Relaxed structures from a DFT study of these cases:
- (cyclopentadienyl)tris(dimethylamido)hafnium adsorbed on a full inhibitor layer of pyridine (bound by pyridine → pyridine*; 2.5 per nm²) on bare Ru(0001)
- the reaction HfCp(NMe2)3 → C11H22HfN3* + H* (by C-H scission; HfCp(NMe2)3 = (cyclopentadienyl)tris(dimethylamido)hafnium) at a full inhibitor layer of pyridine (bound by pyridine → pyridine*; 2.5 per nm²) on bare Ru(0001)
- the reaction HfCp(NMe2)3 → Hf(C5H5)(NMe2)2* + NMe2* (HfCp(NMe2)3 = (cyclopentadienyl)tris(dimethylamido)hafnium) at a full inhibitor layer of pyridine (bound by pyridine → pyridine*; 2.5 per nm²) on bare Ru(0001)
- (cyclopentadienyl)tris(dimethylamido)hafnium adsorbed on a full inhibitor layer of pyridine (bound by pyridine → pyridine*; 2.5 per nm²), less one molecule per cell, on bare Ru(0001)
- the reaction HfCp(NMe2)3 → C11H22HfN3* + H* (by C-H scission; HfCp(NMe2)3 = (cyclopentadienyl)tris(dimethylamido)hafnium) at a full inhibitor layer of pyridine (bound by pyridine → pyridine*; 2.5 per nm²), less one molecule per cell, on bare Ru(0001)

They can include metastable forms and reference structures, such as a clean host or a free molecule. Learned potentials proposed many of the starting structures, and made any amorphous part.

A slab (C31H43HfN7Ru100), relaxed in r2SCAN+rVV10 with the first 50 atoms held:
182
Lattice="13.485 0 0 -6.7425 11.6784 0 0 0 30" pbc="T T F"
Ru 0 1.557 6
Ru 2.697 1.557 6
Ru 5.394 1.557 6
Ru 8.091 1.557 6
Ru 10.788 1.557 6
Ru -1.349 3.893 6
Ru 1.348 3.893 6
Ru 4.045 3.893 6
Ru 6.742 3.893 6
Ru 9.439 3.893 6
Ru -2.697 6.229 6
Ru 0 6.229 6
Ru 2.697 6.229 6
Ru 5.394 6.229 6
Ru 8.091 6.229 6
Ru -4.046 8.564 6
Ru -1.349 8.564 6
Ru 1.348 8.564 6
Ru 4.045 8.564 6
Ru 6.742 8.564 6
Ru -5.394 10.9 6
Ru -2.697 10.9 6
Ru 0 10.9 6
Ru 2.697 10.9 6
Ru 5.394 10.9 6
Ru 1.348 0.779 8.126
Ru 4.045 0.779 8.126
Ru 6.742 0.779 8.126
Ru 9.439 0.779 8.126
Ru 12.136 0.779 8.126
Ru 0 3.114 8.126
Ru 2.697 3.114 8.126
Ru 5.394 3.114 8.126
Ru 8.091 3.114 8.126
Ru 10.788 3.114 8.126
Ru -1.349 5.45 8.126
Ru 1.348 5.45 8.126
Ru 4.045 5.45 8.126
Ru 6.742 5.45 8.126
Ru 9.439 5.45 8.126
Ru -2.697 7.786 8.126
Ru 0 7.786 8.126
Ru 2.697 7.786 8.126
Ru 5.394 7.786 8.126
Ru 8.091 7.786 8.126
Ru -4.046 10.121 8.126
Ru -1.349 10.121 8.126
Ru 1.348 10.121 8.126
Ru 4.045 10.121 8.126
Ru 6.742 10.121 8.126
Ru -0.003 1.546 10.242
Ru 2.706 1.55 10.234
Ru 5.388 1.556 10.243
Ru 8.098 1.568 10.238
Ru 10.798 1.564 10.243
Ru -1.359 3.882 10.241
Ru 1.345 3.893 10.249
Ru -2.716 6.229 10.237
Ru 0.009 6.222 10.222
Ru 2.693 6.215 10.239
Ru 5.391 6.231 10.236
Ru 1.348 8.574 10.248
Ru 4.054 8.561 10.233
Ru 6.736 8.562 10.245
Ru 2.686 10.89 10.24
Ru 4.038 3.889 10.26
Ru 6.752 3.879 10.255
Ru 9.445 3.882 10.253
Ru 8.078 6.225 10.26
Ru -4.047 8.569 10.253
Ru -1.361 8.561 10.254
Ru -5.385 10.886 10.261
Ru -2.695 10.906 10.265
Ru 0.003 10.882 10.252
Ru 5.403 10.888 10.264
Ru 6.789 0.717 12.33
Ru 1.366 0.775 12.273
Ru 9.465 0.807 12.268
Ru 12.176 0.764 12.278
Ru 0 3.049 12.332
Ru 2.698 3.126 12.274
Ru 5.375 3.17 12.346
Ru 4.018 5.443 12.273
Ru 9.391 5.435 12.274
Ru -1.393 5.461 12.311
Ru 6.717 5.459 12.278
Ru 2.645 7.725 12.313
Ru -2.706 7.757 12.33
Ru -0.006 7.787 12.263
Ru -1.3 10.079 12.287
Ru 4.066 10.163 12.348
Ru 6.757 10.171 12.291
Ru 4.066 0.811 12.382
Ru 8.066 3.109 12.38
Ru 10.8 3.083 12.391
Ru 1.324 5.405 12.355
Ru 5.367 7.772 12.359
Ru 8.081 7.759 12.378
Ru 1.393 10.071 12.366
Ru -4.052 10.161 12.406
C 5.987 0.529 14.397
N 4.73 1.145 14.408
C 7.283 2.674 14.443
C -1.89 3.495 14.449
C 0.61 3.682 14.414
N 0.632 5.072 14.356
C -0.634 5.669 14.387
C 3.577 7.39 14.39
C 9.098 7.364 14.407
N -3.039 7.748 14.418
N 4.8 8.051 14.402
C -2.785 9.092 14.42
C 4.698 9.443 14.426
C 2.2 9.49 14.43
C 7.233 1.217 14.467
C 4.78 2.534 14.454
C -0.566 2.888 14.489
C 5.97 3.308 14.504
C -1.857 4.949 14.457
C 2.305 8.03 14.461
C 8.02 8.284 14.505
C -5.142 9.697 14.474
C 3.485 10.176 14.502
H -1.749 9.344 14.646
C -3.781 10.104 14.56
H 1.561 3.233 14.691
H 3.628 6.332 14.659
H 8.925 6.333 14.714
H -0.648 6.715 14.69
H 5.608 9.945 14.736
H -0.772 11.168 14.714
H 8.094 0.675 14.849
H 3.846 3.006 14.752
H -2.712 5.491 14.835
H 1.48 7.441 14.847
H -5.888 10.412 14.804
H -0.467 1.876 14.864
H 5.899 4.324 14.881
H 7.06 7.957 14.888
H -3.49 11.077 14.935
H 3.526 11.185 14.901
H 10.819 3.015 15.045
H 8.082 3.147 15.014
H 1.378 9.925 15.005
H 1.677 1.006 15.338
H 6.301 11.623 15.952
C 1.873 1.123 16.425
H 2.96 1.139 16.539
H -0.783 10.033 16.592
H 1.477 2.108 16.718
C 13.324 0.053 17.016
H -3.898 7.813 16.995
H 5.562 0.682 17.062
H 7.06 8.694 17.105
N 1.27 0.057 17.195
H -1.832 8.785 17.274
H 12.871 0.999 17.353
C -1.346 9.735 17.491
H 6.11 10.918 17.568
C -4.404 8.176 17.878
C 7.747 8.639 17.936
N -2.297 10.753 17.877
C 5.139 0.348 18.021
H -0.593 9.565 18.278
H 4.465 1.126 18.383
Hf -4.269 10.664 18.462
H 5.97 0.269 18.739
C -3.849 8.281 19.178
C 7.48 9.042 19.264
H 0.923 1.555 19.459
H -2.841 8.017 19.461
H 6.553 9.457 19.632
N 2.522 0.32 20.004
C -4.836 8.816 20.035
C 1.606 1.399 20.295
H 2.145 2.342 20.475
H -2.581 10.986 20.846
C 3.459 0.111 21.087
H -4.721 9.029 21.087
H 1.005 1.199 21.196
H 4.053 1.017 21.283
H -3.789 11.523 22.03

A slab (C31H43HfN7Ru100), relaxed in r2SCAN+rVV10 with the first 50 atoms held:
182
Lattice="13.485 0 0 -6.7425 11.6784 0 0 0 30" pbc="T T F"
Ru 0 1.557 6
Ru 2.697 1.557 6
Ru 5.394 1.557 6
Ru 8.091 1.557 6
Ru 10.788 1.557 6
Ru -1.349 3.893 6
Ru 1.348 3.893 6
Ru 4.045 3.893 6
Ru 6.742 3.893 6
Ru 9.439 3.893 6
Ru -2.697 6.229 6
Ru 0 6.229 6
Ru 2.697 6.229 6
Ru 5.394 6.229 6
Ru 8.091 6.229 6
Ru -4.046 8.564 6
Ru -1.349 8.564 6
Ru 1.348 8.564 6
Ru 4.045 8.564 6
Ru 6.742 8.564 6
Ru -5.394 10.9 6
Ru -2.697 10.9 6
Ru 0 10.9 6
Ru 2.697 10.9 6
Ru 5.394 10.9 6
Ru 1.348 0.779 8.126
Ru 4.045 0.779 8.126
Ru 6.742 0.779 8.126
Ru 9.439 0.779 8.126
Ru 12.136 0.779 8.126
Ru 0 3.114 8.126
Ru 2.697 3.114 8.126
Ru 5.394 3.114 8.126
Ru 8.091 3.114 8.126
Ru 10.788 3.114 8.126
Ru -1.349 5.45 8.126
Ru 1.348 5.45 8.126
Ru 4.045 5.45 8.126
Ru 6.742 5.45 8.126
Ru 9.439 5.45 8.126
Ru -2.697 7.786 8.126
Ru 0 7.786 8.126
Ru 2.697 7.786 8.126
Ru 5.394 7.786 8.126
Ru 8.091 7.786 8.126
Ru -4.046 10.121 8.126
Ru -1.349 10.121 8.126
Ru 1.348 10.121 8.126
Ru 4.045 10.121 8.126
Ru 6.742 10.121 8.126
Ru -0.005 1.545 10.244
Ru 2.706 1.55 10.236
Ru 5.389 1.557 10.245
Ru 8.101 1.566 10.236
Ru 10.796 1.563 10.242
Ru -1.36 3.88 10.241
Ru 1.345 3.894 10.247
Ru -2.715 6.228 10.237
Ru 0.01 6.224 10.219
Ru 5.391 6.226 10.239
Ru -1.36 8.559 10.249
Ru 4.05 8.562 10.235
Ru 6.746 8.565 10.242
Ru 2.692 10.888 10.244
Ru 4.034 3.895 10.26
Ru 6.754 3.881 10.252
Ru 9.446 3.882 10.255
Ru 2.693 6.227 10.251
Ru 8.082 6.227 10.257
Ru -4.045 8.571 10.253
Ru 1.351 8.569 10.25
Ru -5.39 10.887 10.263
Ru -2.695 10.909 10.261
Ru -0.003 10.886 10.257
Ru 5.395 10.884 10.271
Ru 6.784 0.72 12.331
Ru 1.363 0.774 12.275
Ru 9.47 0.808 12.272
Ru 12.163 0.761 12.284
Ru -0.001 3.048 12.331
Ru 2.695 3.128 12.273
Ru 5.37 3.179 12.342
Ru 1.319 5.407 12.348
Ru 6.736 5.448 12.279
Ru 9.395 5.436 12.275
Ru -1.391 5.454 12.309
Ru 4.02 5.45 12.285
Ru -2.694 7.758 12.322
Ru -0.009 7.783 12.262
Ru 5.396 7.763 12.324
Ru -1.303 10.078 12.285
Ru 1.347 10.095 12.311
Ru 6.755 10.17 12.293
Ru 4.065 0.817 12.384
Ru 8.07 3.102 12.377
Ru 10.8 3.084 12.396
Ru 2.637 7.751 12.363
Ru 8.094 7.764 12.376
Ru 4.043 10.147 12.367
Ru -4.064 10.162 12.414
C 3.795 7.174 14.342
C 5.998 0.561 14.405
N 4.744 1.183 14.408
C 4.801 2.573 14.448
C 7.31 2.7 14.442
C -1.868 3.512 14.445
C 0.634 3.68 14.408
N 0.667 5.071 14.362
C -0.593 5.676 14.386
C 9.173 7.371 14.401
N -2.967 7.751 14.413
N 5.004 7.858 14.4
C -2.707 9.095 14.409
C 2.467 9.236 14.427
C 4.919 9.241 14.431
C 7.248 1.243 14.468
C -0.548 2.894 14.484
C 5.997 3.341 14.491
C -1.822 4.967 14.457
C 2.52 7.802 14.509
C 8.099 8.292 14.504
C -5.059 9.707 14.489
C 3.704 9.974 14.52
H 3.869 6.105 14.582
H -1.667 9.341 14.627
C -3.698 10.11 14.562
H 1.581 3.221 14.683
H 8.997 6.338 14.702
H -0.598 6.725 14.681
H 1.542 9.73 14.734
H 5.834 9.738 14.728
H -0.768 11.203 14.728
H 8.107 0.696 14.849
H 3.871 3.05 14.752
H -2.67 5.513 14.843
H -5.796 10.422 14.835
H -0.457 1.881 14.859
H 5.934 4.358 14.869
H 1.693 7.22 14.896
H 7.149 7.951 14.898
H 3.712 10.97 14.949
H -3.402 11.083 14.931
H 10.839 3.038 15.044
H 8.101 3.166 15.03
H 1.681 0.994 15.328
H 6.312 11.584 15.914
C 1.862 1.114 16.417
H 2.948 1.146 16.544
H -0.754 10.07 16.609
H 1.448 2.093 16.706
C 13.322 0.013 16.983
H -3.85 7.82 17.015
H 5.552 0.724 17.062
H 7.097 8.669 17.11
N 1.265 0.039 17.18
H 12.85 0.951 17.319
H -1.797 8.814 17.285
C -1.32 9.768 17.505
H 6.114 10.868 17.527
C -4.364 8.181 17.894
C 7.782 8.628 17.944
N -2.284 10.778 17.882
C 5.139 0.382 18.023
H -0.572 9.606 18.298
H 4.457 1.151 18.391
Hf -4.259 10.668 18.453
H 5.976 0.311 18.734
C -3.816 8.3 19.196
C 7.504 9.035 19.269
H 0.878 1.522 19.444
H -2.805 8.049 19.484
H 6.57 9.441 19.631
N 2.509 0.329 19.991
C -4.814 8.828 20.046
C 1.566 1.385 20.28
H 2.081 2.342 20.457
H -2.569 11.042 20.838
C 3.452 0.152 21.075
H -4.705 9.048 21.097
H 0.97 1.173 21.182
H 4.024 1.073 21.263
H -3.788 11.559 22.02

A slab (C31H43HfN7Ru100), relaxed in r2SCAN+rVV10 with the first 50 atoms held:
182
Lattice="13.485 0 0 -6.7425 11.6784 0 0 0 30" pbc="T T F"
Ru 0 1.557 6
Ru 2.697 1.557 6
Ru 5.394 1.557 6
Ru 8.091 1.557 6
Ru 10.788 1.557 6
Ru -1.349 3.893 6
Ru 1.348 3.893 6
Ru 4.045 3.893 6
Ru 6.742 3.893 6
Ru 9.439 3.893 6
Ru -2.697 6.229 6
Ru 0 6.229 6
Ru 2.697 6.229 6
Ru 5.394 6.229 6
Ru 8.091 6.229 6
Ru -4.046 8.564 6
Ru -1.349 8.564 6
Ru 1.348 8.564 6
Ru 4.045 8.564 6
Ru 6.742 8.564 6
Ru -5.394 10.9 6
Ru -2.697 10.9 6
Ru 0 10.9 6
Ru 2.697 10.9 6
Ru 5.394 10.9 6
Ru 1.348 0.779 8.126
Ru 4.045 0.779 8.126
Ru 6.742 0.779 8.126
Ru 9.439 0.779 8.126
Ru 12.136 0.779 8.126
Ru 0 3.114 8.126
Ru 2.697 3.114 8.126
Ru 5.394 3.114 8.126
Ru 8.091 3.114 8.126
Ru 10.788 3.114 8.126
Ru -1.349 5.45 8.126
Ru 1.348 5.45 8.126
Ru 4.045 5.45 8.126
Ru 6.742 5.45 8.126
Ru 9.439 5.45 8.126
Ru -2.697 7.786 8.126
Ru 0 7.786 8.126
Ru 2.697 7.786 8.126
Ru 5.394 7.786 8.126
Ru 8.091 7.786 8.126
Ru -4.046 10.121 8.126
Ru -1.349 10.121 8.126
Ru 1.348 10.121 8.126
Ru 4.045 10.121 8.126
Ru 6.742 10.121 8.126
Ru 0.001 1.547 10.242
Ru 2.709 1.551 10.233
Ru 5.388 1.556 10.243
Ru 8.095 1.568 10.239
Ru 10.787 1.569 10.237
Ru -1.359 3.885 10.24
Ru 1.349 3.891 10.241
Ru -2.716 6.229 10.236
Ru 0.006 6.223 10.22
Ru 2.693 6.213 10.239
Ru 5.392 6.233 10.236
Ru 1.349 8.572 10.243
Ru 4.054 8.559 10.234
Ru 6.738 8.558 10.248
Ru 0.002 10.881 10.249
Ru 2.687 10.891 10.237
Ru 4.04 3.889 10.258
Ru 6.752 3.88 10.252
Ru 9.444 3.883 10.251
Ru 8.079 6.227 10.261
Ru -4.045 8.57 10.256
Ru -1.36 8.562 10.254
Ru -5.381 10.891 10.264
Ru -2.699 10.906 10.269
Ru 5.404 10.889 10.262
Ru 6.789 0.71 12.33
Ru 1.384 0.788 12.304
Ru 9.466 0.806 12.267
Ru 12.146 0.771 12.279
Ru 0.003 3.066 12.321
Ru 2.699 3.127 12.273
Ru 5.378 3.163 12.343
Ru 1.323 5.407 12.344
Ru 4.018 5.44 12.272
Ru 9.389 5.436 12.276
Ru -1.392 5.461 12.313
Ru 6.711 5.461 12.275
Ru 2.653 7.725 12.31
Ru -2.697 7.757 12.339
Ru -0.001 7.787 12.26
Ru -1.301 10.077 12.284
Ru 6.749 10.146 12.294
Ru 4.058 10.159 12.344
Ru 4.071 0.808 12.387
Ru 8.071 3.104 12.38
Ru 10.803 3.089 12.384
Ru 5.363 7.771 12.367
Ru 8.078 7.754 12.381
Ru -4.044 10.147 12.414
Ru 1.395 10.068 12.361
H -0.001 0.071 13.356
C 6.003 0.511 14.413
N 4.75 1.137 14.431
C 4.824 2.529 14.429
C 7.33 2.651 14.44
C -1.873 3.516 14.429
C 0.631 3.737 14.408
N 0.652 5.126 14.371
C -0.626 5.702 14.385
C 9.145 7.26 14.392
C 3.522 7.422 14.391
N -2.998 7.651 14.428
C 2.257 8.077 14.448
N 4.758 8.063 14.416
C -2.732 8.989 14.438
C 2.158 9.54 14.42
C 4.664 9.454 14.439
C 7.255 1.191 14.461
C -0.538 2.934 14.462
C 6.019 3.296 14.487
C -1.843 4.969 14.457
C 8.062 8.17 14.524
C -5.096 9.577 14.502
C 3.46 10.202 14.497
C -3.736 10.001 14.558
H 3.892 3.024 14.687
H 1.586 3.285 14.665
H 8.976 6.216 14.665
H 3.555 6.363 14.652
H -0.66 6.749 14.685
H -1.702 9.239 14.691
H 5.583 9.948 14.733
H -0.76 11.148 14.724
H 8.116 0.639 14.83
H -0.435 1.911 14.786
H -2.699 5.503 14.837
H 1.417 7.495 14.811
H -5.86 10.266 14.836
H 5.953 4.319 14.851
H 7.105 7.848 14.919
H -3.435 10.966 14.95
H 3.513 11.22 14.873
H 1.672 0.392 15.001
H 10.844 3.025 15.029
H 8.123 3.108 15.033
H 1.352 9.978 15.015
H 13.039 0.104 15.8
C 1.874 1.078 15.82
H 2.806 1.63 15.785
H 3.499 4.692 16.022
H 1.485 6.039 16.549
C -0.171 0.427 16.81
N 1.014 1.284 16.777
H -0.482 3.723 16.966
H 3.967 3.375 17.099
C 3.512 4.37 17.072
H 12.471 0.964 17.247
H 6.767 11.215 17.416
H 11.468 3.106 17.577
N 2.168 4.362 17.618
H 4.17 5.061 17.62
C 1.602 5.702 17.585
C -1.144 3.715 17.848
H -1.482 4.748 17.997
H 0.626 5.726 18.071
H 2.26 6.412 18.106
Hf 1.378 2.689 18.417
H 4.18 1.303 18.514
N -0.463 3.185 19.028
H -4.598 11.317 18.998
C 3.385 1.472 19.227
C 2.306 0.589 19.485
H 11.272 2.56 20.018
C 3.231 2.608 20.056
H 3.887 3.464 20.089
C -1.32 3.177 20.187
H -1.669 4.19 20.43
C 1.483 1.179 20.466
C 2.044 2.436 20.809
H 0.57 0.762 20.862
H -0.792 2.783 21.054
H 1.643 3.138 21.525

A slab (C31H43HfN7Ru100), relaxed in r2SCAN+rVV10 with the first 50 atoms held:
182
Lattice="13.485 0 0 -6.7425 11.6784 0 0 0 30" pbc="T T F"
Ru 0 1.557 6
Ru 2.697 1.557 6
Ru 5.394 1.557 6
Ru 8.091 1.557 6
Ru 10.788 1.557 6
Ru -1.349 3.893 6
Ru 1.348 3.893 6
Ru 4.045 3.893 6
Ru 6.742 3.893 6
Ru 9.439 3.893 6
Ru -2.697 6.229 6
Ru 0 6.229 6
Ru 2.697 6.229 6
Ru 5.394 6.229 6
Ru 8.091 6.229 6
Ru -4.046 8.564 6
Ru -1.349 8.564 6
Ru 1.348 8.564 6
Ru 4.045 8.564 6
Ru 6.742 8.564 6
Ru -5.394 10.9 6
Ru -2.697 10.9 6
Ru 0 10.9 6
Ru 2.697 10.9 6
Ru 5.394 10.9 6
Ru 1.348 0.779 8.126
Ru 4.045 0.779 8.126
Ru 6.742 0.779 8.126
Ru 9.439 0.779 8.126
Ru 12.136 0.779 8.126
Ru 0 3.114 8.126
Ru 2.697 3.114 8.126
Ru 5.394 3.114 8.126
Ru 8.091 3.114 8.126
Ru 10.788 3.114 8.126
Ru -1.349 5.45 8.126
Ru 1.348 5.45 8.126
Ru 4.045 5.45 8.126
Ru 6.742 5.45 8.126
Ru 9.439 5.45 8.126
Ru -2.697 7.786 8.126
Ru 0 7.786 8.126
Ru 2.697 7.786 8.126
Ru 5.394 7.786 8.126
Ru 8.091 7.786 8.126
Ru -4.046 10.121 8.126
Ru -1.349 10.121 8.126
Ru 1.348 10.121 8.126
Ru 4.045 10.121 8.126
Ru 6.742 10.121 8.126
Ru 0 1.547 10.243
Ru 2.709 1.551 10.234
Ru 5.388 1.556 10.244
Ru 8.095 1.567 10.239
Ru 10.787 1.569 10.237
Ru -1.359 3.884 10.241
Ru 1.349 3.89 10.241
Ru -2.716 6.229 10.235
Ru 0.006 6.224 10.218
Ru 2.693 6.214 10.239
Ru 5.392 6.233 10.236
Ru 1.349 8.573 10.244
Ru 4.054 8.56 10.232
Ru 6.739 8.559 10.247
Ru 2.687 10.891 10.238
Ru 4.039 3.89 10.258
Ru 6.752 3.881 10.251
Ru 9.445 3.884 10.252
Ru 8.08 6.227 10.261
Ru -4.045 8.57 10.255
Ru -1.359 8.562 10.253
Ru -5.381 10.891 10.264
Ru -2.698 10.906 10.268
Ru 0.002 10.882 10.25
Ru 5.404 10.889 10.262
Ru 6.789 0.71 12.332
Ru 1.383 0.789 12.304
Ru 9.466 0.807 12.268
Ru 12.145 0.771 12.279
Ru 0.003 3.066 12.322
Ru 2.699 3.127 12.274
Ru 5.377 3.163 12.342
Ru 1.324 5.408 12.341
Ru 4.02 5.44 12.273
Ru 9.39 5.437 12.276
Ru -1.393 5.46 12.313
Ru 6.713 5.46 12.276
Ru 2.654 7.726 12.31
Ru -2.695 7.757 12.338
Ru -0.001 7.787 12.259
Ru -1.301 10.077 12.284
Ru 6.749 10.147 12.294
Ru 4.057 10.16 12.344
Ru 4.07 0.809 12.387
Ru 8.072 3.104 12.379
Ru 10.802 3.088 12.387
Ru 5.364 7.771 12.362
Ru 8.078 7.756 12.379
Ru -4.044 10.147 12.414
Ru 1.396 10.068 12.363
H -0.003 0.073 13.357
C 6.005 0.519 14.415
N 4.754 1.15 14.431
C 4.835 2.542 14.429
C 7.341 2.653 14.441
C -1.856 3.53 14.428
C 0.647 3.752 14.41
N 0.668 5.141 14.371
C -0.611 5.717 14.379
C 9.153 7.259 14.388
C 3.54 7.411 14.386
N -2.99 7.651 14.427
C 2.274 8.065 14.448
N 4.775 8.054 14.417
C -2.723 8.988 14.433
C 4.68 9.444 14.439
C 2.176 9.527 14.422
C 7.261 1.193 14.461
C -0.521 2.949 14.467
C 6.034 3.304 14.485
C -1.829 4.983 14.453
C 8.071 8.17 14.523
C -5.086 9.577 14.503
C 3.476 10.192 14.497
H 3.576 6.351 14.644
C -3.726 10.001 14.556
H 3.907 3.042 14.693
H 1.601 3.301 14.673
H 8.986 6.214 14.656
H -0.646 6.764 14.678
H -1.693 9.238 14.688
H 5.6 9.939 14.731
H -0.762 11.156 14.729
H 8.118 0.638 14.832
H -0.416 1.928 14.797
H 5.972 4.328 14.848
H -2.683 5.515 14.839
H 1.437 7.481 14.815
H -5.852 10.265 14.834
H 7.113 7.847 14.917
H 3.529 11.208 14.878
H 1.699 0.365 15.004
H 10.858 3.038 15.024
H 8.135 3.107 15.035
H 1.37 9.964 15.016
H -3.424 10.965 14.95
H 12.988 0.139 15.811
C 1.883 1.07 15.809
H 2.796 1.652 15.761
H 3.358 4.718 15.997
H 1.325 6.024 16.587
C -0.126 0.355 16.82
N 1.023 1.259 16.77
H -0.552 3.631 16.989
H 3.9 3.435 17.083
C 3.406 4.411 17.051
H 6.9 11.085 17.29
H 12.552 0.801 17.403
H 11.432 2.933 17.595
N 2.076 4.36 17.627
H 4.049 5.134 17.575
C 1.466 5.679 17.618
C -1.214 3.587 17.869
H -1.605 4.602 18.018
H 0.495 5.664 18.114
H 2.104 6.406 18.14
Hf 1.343 2.657 18.419
H 4.18 1.349 18.487
N -0.508 3.094 19.049
H -4.543 11.296 18.968
C 3.383 1.488 19.205
C 2.334 0.568 19.461
H 11.267 2.361 20.038
C 3.197 2.611 20.046
H 3.827 3.487 20.084
C -1.365 3.034 20.206
H -1.777 4.024 20.445
C 1.499 1.123 20.451
H 0.599 0.674 20.844
C 2.02 2.394 20.804
H -0.814 2.677 21.075
H 1.601 3.075 21.529

A slab (C31H43HfN7Ru100), relaxed in r2SCAN+rVV10 with the first 50 atoms held:
182
Lattice="13.485 0 0 -6.7425 11.6784 0 0 0 30" pbc="T T F"
Ru 0 1.557 6
Ru 2.697 1.557 6
Ru 5.394 1.557 6
Ru 8.091 1.557 6
Ru 10.788 1.557 6
Ru -1.349 3.893 6
Ru 1.348 3.893 6
Ru 4.045 3.893 6
Ru 6.742 3.893 6
Ru 9.439 3.893 6
Ru -2.697 6.229 6
Ru 0 6.229 6
Ru 2.697 6.229 6
Ru 5.394 6.229 6
Ru 8.091 6.229 6
Ru -4.046 8.564 6
Ru -1.349 8.564 6
Ru 1.348 8.564 6
Ru 4.045 8.564 6
Ru 6.742 8.564 6
Ru -5.394 10.9 6
Ru -2.697 10.9 6
Ru 0 10.9 6
Ru 2.697 10.9 6
Ru 5.394 10.9 6
Ru 1.348 0.779 8.126
Ru 4.045 0.779 8.126
Ru 6.742 0.779 8.126
Ru 9.439 0.779 8.126
Ru 12.136 0.779 8.126
Ru 0 3.114 8.126
Ru 2.697 3.114 8.126
Ru 5.394 3.114 8.126
Ru 8.091 3.114 8.126
Ru 10.788 3.114 8.126
Ru -1.349 5.45 8.126
Ru 1.348 5.45 8.126
Ru 4.045 5.45 8.126
Ru 6.742 5.45 8.126
Ru 9.439 5.45 8.126
Ru -2.697 7.786 8.126
Ru 0 7.786 8.126
Ru 2.697 7.786 8.126
Ru 5.394 7.786 8.126
Ru 8.091 7.786 8.126
Ru -4.046 10.121 8.126
Ru -1.349 10.121 8.126
Ru 1.348 10.121 8.126
Ru 4.045 10.121 8.126
Ru 6.742 10.121 8.126
Ru 0.01 1.562 10.243
Ru 2.689 1.569 10.235
Ru 8.086 1.552 10.242
Ru 10.795 1.555 10.236
Ru -1.337 3.896 10.234
Ru 1.348 3.883 10.247
Ru 6.748 3.887 10.246
Ru 9.441 3.897 10.248
Ru -2.698 6.233 10.237
Ru -0.005 6.215 10.248
Ru 5.396 6.237 10.234
Ru 1.35 8.576 10.247
Ru 4.05 8.556 10.239
Ru 6.731 8.563 10.246
Ru 2.681 10.893 10.237
Ru 5.401 1.552 10.26
Ru 4.04 3.881 10.254
Ru 2.694 6.205 10.257
Ru 8.086 6.234 10.253
Ru -4.039 8.566 10.265
Ru -1.357 8.564 10.255
Ru -5.384 10.884 10.255
Ru -2.693 10.886 10.258
Ru 0.002 10.898 10.266
Ru 5.408 10.896 10.267
Ru 1.36 0.78 12.269
Ru 4.052 0.772 12.268
Ru 9.445 0.782 12.259
Ru 12.178 0.786 12.289
Ru 5.429 3.127 12.279
Ru 8.079 3.141 12.27
Ru 10.777 3.093 12.295
Ru 1.339 5.42 12.288
Ru 4.04 5.439 12.265
Ru 6.745 5.442 12.268
Ru 9.392 5.429 12.277
Ru 2.656 7.726 12.331
Ru -0.005 7.772 12.275
Ru -1.319 10.099 12.291
Ru 4.075 10.175 12.336
Ru 6.768 10.165 12.283
Ru 6.781 0.779 12.401
Ru 0.03 3.083 12.414
Ru 2.764 3.108 12.409
Ru -1.314 5.448 12.363
Ru -2.692 7.763 12.4
Ru 5.357 7.779 12.38
Ru 8.076 7.754 12.391
Ru 1.377 10.079 12.369
Ru -4.054 10.158 12.424
H 5.375 3.123 14.232
C -1.098 2.466 14.336
C -2.459 4.513 14.279
H 3.98 0.995 14.351
N 3.214 2.981 14.438
C 11.059 3.067 14.372
C 8.893 7.362 14.448
C 3.484 7.518 14.431
N 4.724 8.155 14.413
C 2.134 9.636 14.423
C 4.644 9.551 14.418
N 6.927 0.891 14.548
H 8.152 2.563 14.521
H 10.089 5.008 14.538
C -1.238 5.271 14.525
N -3.203 7.596 14.483
C 2.225 8.176 14.468
C 7.92 8.393 14.51
C -2.807 8.9 14.476
C -5.105 9.768 14.482
C 3.436 10.3 14.475
H 12.469 1.394 14.564
C 0.051 3.282 14.642
H 4.495 4.647 14.641
C -3.704 10.018 14.56
H 2.231 1.149 14.743
H 3.52 6.475 14.733
H -1.767 9.055 14.747
H 5.561 10.046 14.725
C 4.467 3.563 14.79
H 8.6 6.372 14.785
H 1.38 7.607 14.849
H -5.777 10.547 14.83
H -1.006 10.919 14.814
C 3.205 1.631 14.895
H 10.265 2.539 14.891
H -1.398 6.277 14.908
H 6.93 8.163 14.885
H 3.483 11.316 14.861
H 0.947 2.813 15.03
H 1.346 10.09 15.025
H -3.332 10.929 15.005
N -0.129 4.598 15.092
C 7.599 1.882 15.172
C 6.247 0.039 15.341
H 4.766 3.342 15.829
H 3.496 1.54 15.959
H -0.101 8.895 16.182
H 2.331 5.014 16.273
C 7.586 2.074 16.541
H -1.43 7.768 16.495
C 6.179 0.165 16.717
H 10.931 3.233 16.794
H 3.02 3.516 16.867
H -3.106 5.87 16.851
C -0.507 8.179 16.912
H 8.143 2.903 16.962
C 2.611 4.475 17.192
Hf -0.092 5.171 17.175
N 0.452 7.141 17.213
H 2.117 8.44 17.158
C 6.852 1.208 17.343
H -1.146 11.125 17.281
C -2.246 3.929 17.556
C -2.535 5.32 17.587
H 3.409 5.049 17.686
C 1.632 7.715 17.828
H -0.773 8.758 17.814
N 1.465 4.268 18.06
H 2.363 6.946 18.074
H 6.809 1.338 18.417
C -1.451 3.625 18.679
C -1.923 5.863 18.741
H 1.375 8.249 18.757
H 2.23 2.504 18.914
H -1.049 2.652 18.917
H -1.948 6.898 19.044
C 1.832 3.486 19.212
C -1.243 4.82 19.408
H 2.619 3.985 19.796
H 0.978 3.322 19.865
H -0.656 4.928 20.308
